Relaxed structures: amorphous SiO2/HfO2 with an oxide layer of 50% In and 50% W

Each slab has the added oxide between SiO2 below and HfO2 above. Learned potentials melted, quenched and relaxed it. DFT then relaxed only its middle, for up to 12 steps.

A slab (Hf24In4O114Si24W4), relaxed in r2SCAN:
170
Lattice="10.5 0 0 0 10.5 0 0 0 30" pbc="T T F"
O 0.666 5.363 5.237
O 9.705 2.914 5.319
O 2.442 7.147 5.607
O 10.183 0.298 5.746
O 4.953 0.424 5.678
O 7.594 1.298 5.757
O 0.193 8.203 5.843
O 2.316 9.972 5.844
Si 9.18 1.547 6.096
Si 10.303 4.247 6.053
O 4.221 5.457 6.085
Si 0.956 6.766 6.06
O 5.508 2.968 6.213
O 4.506 8.368 6.306
Si 0.749 9.684 6.309
Si 6.073 1.426 6.36
O 6.653 5.391 6.351
Si 3.874 9.891 6.38
O 9.153 5.271 6.511
Si 3.725 6.947 6.543
Si 5.353 4.503 6.73
O 0.578 3.699 7.374
Si 7.882 5.614 7.356
O 9.308 1.839 7.694
O 0.909 6.389 7.66
O 6.154 0.969 7.925
O 0.769 9.697 7.942
O 3.804 10.355 7.945
O 7.91 7.113 8.007
O 3.369 6.848 8.139
O 5.13 4.514 8.351
Si 10.492 2.656 8.469
O 7.689 4.542 8.577
O 1.204 1.643 8.847
Si 2.011 6.292 8.845
Si 4.909 0.551 8.894
Si 1.046 0.072 9.252
Si 6.349 4.558 9.455
O 2.195 4.813 9.518
Si 7.195 7.336 9.54
O 4.179 1.811 9.644
O 9.857 3.254 9.812
O 5.818 8.204 9.785
O 1.447 7.204 10.064
O 2.312 9.974 10.079
O 5.769 0.076 10.178
O 6.59 5.962 10.207
O 10.278 10.478 10.254
O 8.366 8.004 10.444
O 6.187 3.348 10.488
Si 4.829 2.577 10.919
Si 5.556 9.246 11.043
Si 2.386 4.416 11.096
Si 10.049 3.249 11.416
O 3.721 3.621 11.379
O 1.113 3.609 11.678
Si 1.516 6.947 11.673
Si 2.491 9.674 11.667
O 4.114 9.459 11.79
Si 10.296 0.258 11.855
O 2.6 5.786 11.929
O 9.078 4.418 11.989
Si 8.216 8.432 12.023
O 9.759 1.786 12.091
O 6.703 9.042 12.167
O 1.389 0.225 12.338
O 5.182 1.808 12.31
O 0.147 6.459 12.312
O 1.945 8.318 12.335
O 9.326 9.565 12.443
O 8.258 7.012 12.84
Si 9.326 5.762 12.9
W 5.631 1.637 14.122
O 7.231 1.068 14.221
O 9.36 5.244 14.418
O 4.562 0.385 14.768
O 5.678 6.431 14.957
O 5.488 2.95 15.331
In 7.783 5.777 15.729
O 8.273 7.827 15.866
O 4.006 8.454 16.017
O 1.488 3.476 16.084
O 7.991 3.528 16.081
In 9.964 3.834 16.167
W 4.829 6.924 16.446
O 6.688 9.896 16.643
In 4.59 10.274 16.791
O 6.254 5.276 17.123
O 9.546 5.643 17.099
O 2.718 1.085 17.248
O 3.411 6.048 17.169
W 8.025 8.911 17.239
O 9.428 9.995 17.21
Hf 6.464 3.119 17.304
O 10.437 2.15 17.624
W 1.862 2.625 17.64
O 5.442 1.415 17.708
O 5.955 7.62 17.696
O 3.088 3.727 18.339
O 8.282 7.568 18.649
O 7.678 2.134 18.805
O 1.034 7.113 18.887
O 5.596 3.918 18.971
O 0.803 4.521 18.992
Hf 9.795 6 19.046
O 4.5 9.584 18.995
Hf 9.766 0.695 19.062
Hf 2.58 5.824 19.123
O 0.877 9.909 19.127
O 8.097 4.845 19.219
Hf 6.37 5.923 19.162
O 7.877 10.062 19.171
In 2.784 0.298 19.421
O 1.47 1.947 19.5
Hf 6.12 0.797 19.604
O 4.459 6.369 19.601
O 4.207 1.613 20.105
O 9.644 2.153 20.538
Hf 7.957 3.365 20.594
O 6.428 7.43 20.604
Hf 0.944 8.464 20.592
Hf 0.78 3.414 20.72
Hf 4.639 3.437 20.655
O 9.702 7.369 20.718
Hf 4.489 8.259 20.667
Hf 8.065 8.626 20.657
O 2.623 7.275 20.75
O 2.73 4.405 20.946
O 6.379 2.17 21.04
O 9.755 4.671 21.117
O 6.179 9.871 21.124
O 9.719 9.946 21.056
O 6.284 4.749 21.152
O 2.76 9.722 21.166
O 0.998 3.466 22.773
O 4.501 3.464 22.768
O 8 3.468 22.768
O 1.007 8.717 22.755
O 4.501 8.715 22.766
O 8 8.717 22.759
O 1.004 0.746 22.952
O 4.505 0.743 22.965
O 8.002 0.745 22.959
O 1.006 5.991 22.957
O 4.504 5.991 22.958
O 8.004 5.995 22.956
Hf 6.254 4.878 23.247
Hf 2.753 10.128 23.244
Hf 6.254 10.129 23.249
Hf 9.754 10.132 23.238
Hf 2.754 4.876 23.252
Hf 9.753 4.88 23.253
Hf 1.006 7.468 24.341
Hf 4.505 7.462 24.349
Hf 8.005 7.467 24.344
Hf 1.003 2.211 24.353
Hf 4.504 2.214 24.354
Hf 8.004 2.216 24.352
O 2.753 3.508 24.728
O 6.251 3.509 24.723
O 9.747 3.512 24.73
O 2.748 8.76 24.719
O 6.257 8.757 24.721
O 9.755 8.763 24.709
O 2.75 1.066 24.772
O 6.256 1.066 24.78
O 9.756 1.068 24.769
O 2.756 6.318 24.773
O 6.255 6.316 24.772
O 9.755 6.323 24.771

A slab (Hf24In4O114Si24W4), relaxed in r2SCAN:
170
Lattice="10.5 0 0 0 10.5 0 0 0 30" pbc="T T F"
O 9.567 7.525 5.092
O 6.724 8.22 5.07
O 1.742 6.793 5.547
O 4.538 7.1 5.591
Si 8.147 7.855 5.86
Si 5.357 8.448 6.009
Si 0.199 6.823 6.07
O 7.968 3.675 6.24
O 10.166 5.298 6.319
Si 3.17 6.574 6.32
O 4.016 9.436 6.351
O 6.979 1.038 6.532
O 5.403 3.307 6.52
O 3.407 5.007 6.571
O 8.493 9.266 6.642
O 7.877 6.436 6.704
Si 6.842 2.643 6.868
Si 8.683 5.002 6.926
O 6.141 8.973 7.366
Si 7.304 10.127 7.353
Si 4.506 4.257 7.487
O 0.11 7.643 7.472
O 3.148 7.397 7.724
Si 3.329 9.028 7.799
O 1.824 9.548 8.049
O 5.345 5.358 8.4
O 6.963 2.756 8.478
O 3.683 3.305 8.498
O 8.854 4.557 8.499
Si 0.592 8.653 8.636
O 7.638 0.006 8.88
O 9.391 1.949 9.125
O 4.172 9.455 9.115
O 10.077 9.801 9.119
Si 8.348 3.21 9.228
Si 9.051 0.407 9.612
O 0.954 7.657 9.848
Si 2.953 3.626 9.899
Si 5.039 5.765 10.01
O 1.404 4.075 10.22
O 5.129 7.361 10.189
O 3.638 5.038 10.349
Si 4.351 8.741 10.541
O 3.152 2.229 10.705
O 8.091 3.615 10.747
O 9.176 0.238 11.219
O 5.879 5.251 11.308
O 2.995 8.312 11.317
Si 1.488 7.718 11.373
O 5.1 9.866 11.423
Si 1.195 4.563 11.784
O 1.066 0.99 11.983
O 1.447 6.184 11.981
Si 2.415 1.881 12.121
O 0.551 8.836 12.118
Si 8.631 4.034 12.208
O 10.187 4.304 12.229
Si 10.404 10.362 12.255
O 2.068 3.427 12.653
O 7.904 5.393 12.75
Si 4.87 0.113 12.85
O 3.471 0.959 12.947
Si 6.283 5.425 12.865
O 6.037 1.231 13.056
O 8.219 2.76 13.117
O 5.96 3.977 13.714
O 5.703 6.694 13.712
O 9.752 10.444 13.709
Si 6.792 2.446 13.782
O 4.97 9.391 13.9
O 3.198 7.376 14.209
Si 4.691 7.881 14.469
O 9.873 6.824 15.063
O 1.866 4.78 15.263
O 6.915 2.239 15.374
O 4.236 2.734 15.442
O 8.085 4.637 15.426
In 9.863 9.379 15.355
In 1.679 6.869 15.479
O 1.541 2.029 15.852
W 2.713 3.419 16.058
Hf 6.043 4.081 16.06
O 5.042 8.04 16.054
W 8.541 6.196 16.172
O 1.039 8.702 16.237
O 8.303 8.309 16.451
O 4.204 4.872 16.573
O 6.607 6.033 16.767
O 9.518 0.312 16.923
O 6.565 10.293 17.139
O 3.298 9.975 17.197
In 7.853 1.705 17.331
O 2.681 7.061 17.376
O 9.46 5.757 17.547
Hf 4.643 6.592 17.493
O 9.565 2.905 17.594
Hf 0.628 1.736 17.708
O 6.426 3.223 17.777
O 2.308 3.284 17.859
W 4.939 9.841 17.87
Hf 1.732 8.761 18.238
W 8.505 9.169 18.171
O 10.156 8.657 18.523
O 4.853 8.31 18.787
O 1.293 0.207 18.916
O 8.105 0.214 19.119
O 7.646 8 19.104
O 4.813 0.517 19.169
O 4.787 5.663 19.283
In 9.543 4.19 19.412
O 0.901 5.22 19.502
O 7.736 5.336 19.559
O 0.652 2.561 19.691
O 4.314 3.1 19.744
O 8.068 2.742 19.892
Hf 6.253 3.895 19.865
Hf 2.445 3.863 19.975
O 2.023 7.856 19.986
Hf 1.084 0.95 20.965
Hf 7.752 1.104 21.041
Hf 0.773 6.588 20.992
Hf 4.647 6.661 21.042
Hf 7.947 6.719 21.004
O 9.652 7.709 20.967
Hf 4.42 1.408 21.065
O 6.197 7.726 21.236
O 2.528 2.43 21.344
O 6.14 2.482 21.324
O 9.68 0.35 21.439
O 2.731 5.361 21.395
O 2.759 10.443 21.45
O 6.112 0.028 21.476
O 5.999 5.186 21.496
O 9.635 5.181 21.476
O 0.905 1.161 23.124
O 4.417 1.163 23.121
O 7.91 1.168 23.121
O 0.914 6.411 23.116
O 4.409 6.413 23.119
O 7.909 6.416 23.116
O 0.911 3.881 23.312
O 4.41 3.884 23.309
O 7.91 3.889 23.316
O 0.908 9.134 23.313
O 4.41 9.135 23.318
O 7.909 9.139 23.312
Hf 2.66 5 23.599
Hf 6.159 5.002 23.599
Hf 9.662 5 23.599
Hf 2.659 10.248 23.604
Hf 6.16 10.254 23.606
Hf 9.659 10.254 23.605
Hf 0.909 2.415 24.707
Hf 4.411 2.416 24.703
Hf 7.91 2.416 24.708
Hf 0.908 7.661 24.702
Hf 4.409 7.663 24.705
Hf 7.909 7.666 24.701
O 2.662 1.119 25.073
O 6.164 1.121 25.081
O 9.657 1.12 25.082
O 2.661 3.561 25.129
O 6.157 3.564 25.128
O 9.661 3.563 25.131
O 2.66 6.367 25.074
O 6.159 6.37 25.073
O 9.662 6.37 25.07
O 2.656 8.81 25.132
O 6.16 8.812 25.131
O 9.658 8.811 25.129

A slab (Hf24In4O114Si24W4), relaxed in r2SCAN:
170
Lattice="10.5 0 0 0 10.5 0 0 0 30" pbc="T T F"
O 8.241 4.316 5.247
O 5.349 4.508 5.379
O 0.232 5.026 5.366
O 10.277 2.437 5.768
O 2.716 5.594 5.78
O 0.695 7.567 5.836
Si 9.689 3.949 5.952
O 0.072 10.287 6.014
Si 6.854 4.629 6.061
O 8.18 1.117 6.208
Si 1.188 6.043 6.183
O 2.595 9.152 6.195
Si 3.985 4.705 6.305
O 5.634 1.477 6.428
O 3.477 3.138 6.543
Si 0.996 9.025 6.503
Si 9.772 1.103 6.566
O 6.851 6.189 6.571
O 5.046 8.304 7.008
Si 7.044 1.832 7.123
Si 4.295 1.884 7.24
O 6.988 3.467 7.213
Si 3.743 9.258 7.344
Si 5.669 6.847 7.51
O 3.729 0.395 7.558
O 9.613 4.097 7.579
O 4.532 5.652 7.555
O 0.929 5.877 7.794
O 0.747 9.041 8.113
O 9.845 1.242 8.218
O 7.288 1.22 8.619
O 4.702 2.615 8.625
Si 10.188 5.199 8.618
O 3.22 8.6 8.737
O 8.336 9.118 8.7
O 8.946 6.193 8.902
O 6.398 7.083 8.935
Si 8.615 0.294 8.959
Si 7.997 7.526 9.257
Si 1.788 9.017 9.369
O 2.82 4.061 9.825
O 1.8 10.497 9.94
O 0.252 4.651 10.008
Si 3.992 2.945 10.086
O 8.963 0.49 10.485
O 1.514 8.05 10.636
Si 1.639 4.515 10.815
O 8.239 7.636 10.849
O 3.185 1.792 10.888
O 5.104 3.542 11.079
Si 2.149 0.632 11.393
O 2.058 5.821 11.644
Si 2.206 7.382 11.945
Si 9.528 0.466 11.977
O 0.614 0.792 12.014
O 1.339 3.471 12.023
O 5.691 5.821 12.198
O 3.783 7.672 12.247
Si 7.918 8.329 12.252
O 6.293 8.468 12.332
Si 5.717 4.195 12.428
O 7.268 3.716 12.51
O 8.955 9.534 12.531
O 2.956 10.285 12.471
Si 5.265 7.261 12.787
O 8.787 1.562 12.859
O 1.438 7.861 13.312
Si 8.326 2.972 13.477
Si 0.721 3.74 13.471
O 9.652 3.927 13.466
O 8.217 7.31 13.502
O 4.967 3.769 13.798
O 1.363 5.027 14.286
In 2.715 9.44 14.275
O 5.31 7.201 14.413
O 1.375 2.668 14.536
O 0.723 10.231 14.824
O 7.827 2.715 14.964
O 7.381 5.422 15.142
In 1.068 6.895 15.158
W 7.926 7.042 15.3
O 8.601 9.172 15.391
In 6.066 3.539 15.529
O 3.921 10.265 15.656
W 2.246 3.831 15.776
O 3.441 5.151 15.751
O 9.607 6.701 15.834
O 2.844 7.717 15.751
W 10.019 9.954 16.078
Hf 4.643 6.766 16.29
O 3.22 2.519 16.468
O 5.98 1.666 16.624
O 6.683 7.702 16.561
O 9.546 1.021 16.778
O 5.642 5.04 16.94
O 1.112 4.4 16.998
O 0.414 8.68 17.036
Hf 4.262 0.828 17.147
In 7.657 1.367 17.756
O 7.944 9.788 18.34
O 7.826 3.381 18.392
O 4.718 7.136 18.364
O 2.64 0.468 18.535
O 5.092 10.032 18.541
O 2.143 6.554 18.631
O 5.024 3.112 18.771
O 7.291 6.54 18.849
O 10.16 6.488 18.846
Hf 6.446 8.398 18.838
O 10.43 2.808 18.9
Hf 6.336 4.655 18.855
O 2.258 2.986 18.989
Hf 0.889 8.146 18.985
O 0.226 10.297 19.039
Hf 1.062 4.831 19.125
W 1.182 1.433 19.445
O 7.878 1.304 20.009
Hf 3.65 6.737 20.108
O 2.518 8.546 20.148
Hf 8.852 3.087 20.243
Hf 8.925 10.08 20.223
Hf 3.868 10.165 20.233
Hf 3.832 3.201 20.287
Hf 8.734 6.532 20.295
O 7.716 4.738 20.536
O 2.548 4.961 20.464
O 7.731 8.421 20.46
O 5.034 5.018 20.556
O 5.05 8.411 20.639
O 10.262 4.775 20.707
O 10.247 8.32 20.67
O 4.835 1.369 20.772
O 10.265 1.376 20.815
O 2.265 1.283 20.864
O 3.843 3.126 22.383
O 9.092 3.12 22.384
O 3.842 6.621 22.383
O 9.091 6.624 22.383
O 3.841 10.12 22.382
O 9.091 10.122 22.384
O 1.122 3.121 22.579
O 6.371 3.121 22.581
O 1.12 6.617 22.58
O 6.37 6.623 22.578
O 1.118 10.12 22.58
O 6.372 10.122 22.58
Hf 0.007 1.371 22.866
Hf 5.259 1.371 22.864
Hf 0.007 4.869 22.867
Hf 5.257 4.872 22.866
Hf 0.006 8.368 22.866
Hf 5.257 8.372 22.865
Hf 2.595 3.12 23.97
Hf 7.844 3.121 23.97
Hf 2.594 6.618 23.97
Hf 7.843 6.622 23.969
Hf 2.593 10.119 23.967
Hf 7.845 10.121 23.971
O 3.891 1.372 24.335
O 9.142 1.374 24.341
O 3.891 4.874 24.342
O 9.138 4.872 24.338
O 3.892 8.371 24.34
O 9.142 8.371 24.342
O 1.45 1.371 24.393
O 6.699 1.371 24.395
O 1.448 4.869 24.396
O 6.697 4.873 24.393
O 1.45 8.369 24.39
O 6.7 8.374 24.392

A slab (Hf24In4O114Si24W4), relaxed in r2SCAN:
170
Lattice="10.5 0 0 0 10.5 0 0 0 30" pbc="T T F"
O 6.974 1.133 5.296
O 1.548 0.157 5.52
O 4.211 0.313 5.477
O 9.504 0.503 5.486
O 8.792 3.213 5.486
Si 8.408 1.641 5.885
O 10.424 8.464 6.014
Si 5.689 0.572 6.147
O 9.564 5.928 6.134
Si 2.854 0.858 6.192
Si 0.152 10.073 6.179
O 3.076 2.492 6.267
Si 8.686 4.574 6.431
O 7.142 5.053 6.413
O 6.045 9.573 6.641
Si 9.586 7.378 6.911
O 4.683 4.481 7.029
O 8.088 7.968 7.01
O 5.433 1.809 7.183
Si 4.251 2.934 7.329
O 8.391 1.663 7.519
Si 5.97 5.375 7.476
O 5.741 6.997 7.555
Si 6.633 8.383 7.554
O 2.651 0.529 7.803
O 0.215 10.229 7.815
O 0.504 2.255 7.858
O 9.149 4.119 7.925
Si 9.465 2.589 8.321
Si 1.196 0.878 8.436
O 10.138 7.206 8.444
O 3.826 2.789 8.868
O 6.43 4.784 8.912
O 6.766 9.087 8.996
O 9.434 2.72 9.943
O 1.699 6.114 9.861
Si 0.164 6.702 9.874
O 1.1 0.633 9.972
O 7.79 6.949 9.983
Si 6.66 5.756 10.205
O 5.464 6.904 10.336
Si 6.639 8.084 10.272
O 9.763 5.43 10.355
Si 3.933 2.78 10.51
Si 10.028 3.927 10.897
O 3.614 4.326 10.878
O 0.095 7.951 10.931
O 5.449 2.431 11.049
O 1.129 3.86 11.068
Si 2.203 5.114 11.072
O 2.93 1.731 11.331
Si 1.527 0.902 11.482
O 6.997 5.048 11.59
O 6.651 8.751 11.722
O 7.726 1.269 11.976
O 0.179 1.598 12.106
Si 0.228 8.898 12.231
O 1.554 9.899 12.169
O 9.221 3.84 12.295
Si 6.331 2.065 12.363
O 2.241 5.953 12.407
O 9.434 9.876 12.355
Si 9.237 0.968 12.554
Si 7.853 4.505 12.865
O 6.891 3.265 13.313
Si 6.42 8.296 13.265
O 5.31 1.338 13.399
O 5.511 6.915 13.596
O 0.256 7.971 13.589
O 5.353 9.349 13.84
O 9.188 1.469 14.13
O 8.184 5.409 14.131
In 1.926 6.852 14.13
O 7.743 8.268 14.096
O 1.053 3.21 14.326
Si 5.434 0.252 14.576
In 9.171 7.111 14.914
O 3.428 5.503 15.118
O 3.333 8.089 15.065
O 6.975 0.398 15.178
W 4.74 6.656 15.268
O 0.603 5.8 15.415
W 8.092 1.762 15.586
W 0.566 3.971 15.755
O 4.5 0.25 15.861
O 5.922 5.479 15.939
O 6.823 2.932 16.001
O 9.276 3.535 16.026
O 9.64 9.003 16.076
O 1.7 10.309 16.167
O 8.672 6.349 16.828
O 4.982 7.716 16.832
Hf 3.507 9.308 16.823
Hf 7.502 4.749 16.898
O 8.865 1.158 17.03
O 1.553 3.216 17.016
W 0.448 9.468 17.13
O 1.717 8.075 17.203
O 0.275 0.353 18.424
O 3.358 0.442 18.425
O 7.487 3.408 18.536
O 6.742 5.735 18.53
O 0.214 5.796 18.73
O 3.57 3.062 18.832
O 3.504 5.918 18.769
O 10.412 8.43 18.756
O 3.635 8.476 18.791
O 6.946 0.772 18.862
In 8.735 7.066 18.897
O 6.987 8.35 18.856
In 5.155 1.743 19.042
Hf 1.838 1.947 18.979
O 10.481 2.908 18.987
Hf 8.726 1.851 19.104
Hf 1.794 6.949 19.134
Hf 5.269 7.117 19.084
Hf 0.034 4.48 20.31
Hf 3.583 4.492 20.319
Hf 7.018 4.482 20.311
Hf 6.998 9.723 20.313
Hf 3.477 9.781 20.342
O 8.863 0.351 20.428
O 8.745 5.561 20.394
Hf 0.015 9.695 20.392
O 1.748 0.429 20.471
O 5.162 0.292 20.578
O 5.3 5.658 20.564
O 1.833 3.08 20.711
O 5.386 3.122 20.713
O 1.811 5.579 20.655
O 1.749 8.32 20.705
O 8.665 3.045 20.798
O 5.257 8.311 20.774
O 8.825 8.371 20.791
O 0.034 4.221 22.437
O 3.526 4.222 22.434
O 7.038 4.22 22.437
O 0.033 9.47 22.43
O 3.53 9.469 22.429
O 7.038 9.469 22.431
O 0.031 1.693 22.632
O 3.529 1.692 22.629
O 7.034 1.692 22.626
O 0.03 6.94 22.63
O 3.532 6.941 22.63
O 7.03 6.94 22.626
Hf 1.78 2.808 22.921
Hf 5.281 2.806 22.913
Hf 8.783 2.81 22.919
Hf 1.78 8.056 22.911
Hf 5.282 8.056 22.914
Hf 8.781 8.058 22.912
Hf 0.031 0.218 24.017
Hf 3.53 0.217 24.016
Hf 7.033 0.221 24.016
Hf 0.03 5.471 24.023
Hf 3.53 5.47 24.021
Hf 7.031 5.472 24.02
O 1.78 1.363 24.447
O 5.282 1.365 24.439
O 8.78 1.367 24.446
O 1.783 4.174 24.397
O 5.278 4.175 24.385
O 8.786 4.175 24.395
O 1.78 6.617 24.444
O 5.282 6.618 24.447
O 8.777 6.619 24.444
O 1.783 9.421 24.386
O 5.282 9.424 24.385
O 8.784 9.424 24.387

A slab (Hf24In4O114Si24W4), relaxed in r2SCAN:
170
Lattice="10.5 0 0 0 10.5 0 0 0 30" pbc="T T F"
O 3.003 5.303 5.285
O 2.218 7.992 5.318
O 0.328 6.162 5.518
O 0.389 10.054 5.555
O 3.007 0.001 5.847
O 3.948 2.685 5.838
Si 1.937 6.441 5.823
O 8.006 0.011 5.976
O 9.13 8.247 6.044
Si 4.059 4.326 6.13
O 5.602 4.932 6.065
Si 1.809 9.397 6.08
O 8.254 5.712 6.282
Si 9.46 9.825 6.339
Si 9.542 6.713 6.396
Si 3.913 1.186 6.557
O 5.473 0.71 6.713
Si 6.841 5.403 7.062
Si 6.946 0.243 7.219
O 2.064 6.485 7.448
O 3.537 4.511 7.611
O 1.465 8.93 7.643
O 9.767 10.467 7.829
O 6.519 6.773 7.885
O 10.076 6.903 7.922
O 3.166 1.264 8.002
O 7.048 4.171 8.117
O 6.835 9.361 8.089
O 7.665 1.368 8.17
Si 1.074 7.456 8.283
Si 9.141 1.09 8.845
Si 6.793 7.977 8.944
O 5.283 2.286 9.047
O 10.055 2.446 9.081
Si 2.762 4.642 9.067
Si 6.27 3.525 9.348
O 1.119 4.586 9.252
Si 3.76 1.866 9.39
O 3.114 3.257 9.823
O 1.234 7.566 9.849
O 3.366 5.919 9.906
O 5.478 7.641 9.913
O 8.077 7.896 9.899
O 5.611 4.843 9.978
Si 0.188 3.528 10.118
O 9.256 0.517 10.371
O 7.293 2.912 10.389
Si 4.881 6.198 10.425
O 3.544 0.781 10.563
O 9.454 4.236 10.932
O 1.005 2.819 11.316
Si 1.026 8.107 11.336
Si 8.352 8.292 11.459
Si 8.17 3.481 11.601
O 9.96 8.275 11.639
O 1.933 9.425 11.555
O 7.745 9.754 11.804
Si 2.927 0.135 11.916
Si 8.819 0.526 11.961
O 5.178 6.173 12.04
O 8.409 2.076 12.379
O 1.599 6.966 12.355
O 7.645 7.199 12.423
O 7.336 4.567 12.459
Si 1.791 2.775 12.74
O 3.129 3.647 12.75
Si 6.642 6.002 12.794
O 4.248 10.138 12.798
O 2.214 1.195 12.885
O 9.739 0.114 13.21
O 5.266 2.284 13.834
O 0.718 3.16 13.923
O 6.885 0.053 14.087
W 5.225 0.556 14.095
In 4.433 4.303 14.182
W 1.629 6.798 14.204
O 6.161 5.897 14.328
O 2.716 5.463 14.538
O 10.364 6.603 14.531
O 2.495 8.258 14.661
In 8.865 0.15 15.086
Si 0.352 2.845 15.477
O 9.335 2.201 15.738
O 4.701 0.291 15.771
O 1.408 1.746 16.034
O 5.166 4.352 16.082
O 10.103 9.567 16.319
O 0.409 4.197 16.428
Hf 6.474 6.179 16.407
O 1.517 6.749 16.448
O 4.625 7.376 16.382
O 7.913 7.577 16.379
In 9.768 6.349 16.529
O 8.164 4.986 16.704
O 7.432 10.353 16.739
W 2.942 7.769 16.907
O 2.495 9.468 16.932
Hf 0.881 0.336 17.34
O 6.517 2.417 17.517
Hf 5.776 0.62 17.6
In 8.517 3.15 17.602
O 2.834 4.315 17.62
Hf 4.764 3.717 17.957
Hf 8.396 8.962 17.981
O 5.947 5.43 18.242
O 0.032 2.5 18.298
O 9.794 7.498 18.309
O 4.23 1.795 18.405
W 1.187 3.943 18.387
O 9.694 0.082 18.565
O 2.996 7.364 18.65
O 6.731 7.998 18.759
O 2.082 0.45 18.867
O 0.227 5.278 18.991
O 6.538 0.143 19.371
O 7.819 3.513 19.622
O 2.072 3.335 19.845
O 5.317 3.673 20.049
Hf 6.606 5.243 20.105
Hf 3.001 1.573 20.221
Hf 10.068 7.137 20.302
O 8.71 8.855 20.312
O 0.892 8.852 20.364
Hf 6.654 1.977 20.454
O 4.392 9.105 20.464
Hf 10.061 10.484 20.491
Hf 2.704 8.037 20.564
Hf 6.261 8.549 20.557
O 8.312 6.19 20.87
O 5.267 6.583 20.858
O 8.391 1.058 21.021
O 4.836 1.218 21.038
O 1.424 6.465 20.969
O 1.257 0.976 21.076
O 3.099 2.406 22.611
O 6.596 2.406 22.607
O 10.098 2.408 22.608
O 3.1 7.653 22.594
O 6.603 7.657 22.593
O 10.106 7.654 22.591
O 3.103 5.124 22.794
O 6.601 5.127 22.786
O 10.102 5.126 22.791
O 3.101 10.379 22.798
O 6.6 10.38 22.802
O 10.103 10.38 22.796
Hf 1.351 0.995 23.09
Hf 4.85 0.996 23.094
Hf 8.352 0.996 23.091
Hf 1.353 6.241 23.074
Hf 4.852 6.243 23.073
Hf 8.352 6.244 23.072
Hf 3.102 3.659 24.192
Hf 6.601 3.662 24.187
Hf 10.1 3.66 24.19
Hf 3.101 8.902 24.182
Hf 6.602 8.904 24.183
Hf 10.103 8.903 24.179
O 1.351 7.605 24.55
O 4.855 7.611 24.545
O 8.354 7.611 24.545
O 1.347 2.361 24.564
O 4.853 2.364 24.567
O 8.349 2.366 24.563
O 1.352 4.804 24.608
O 4.853 4.808 24.608
O 8.348 4.81 24.606
O 1.351 10.047 24.611
O 4.848 10.051 24.617
O 8.354 10.052 24.612
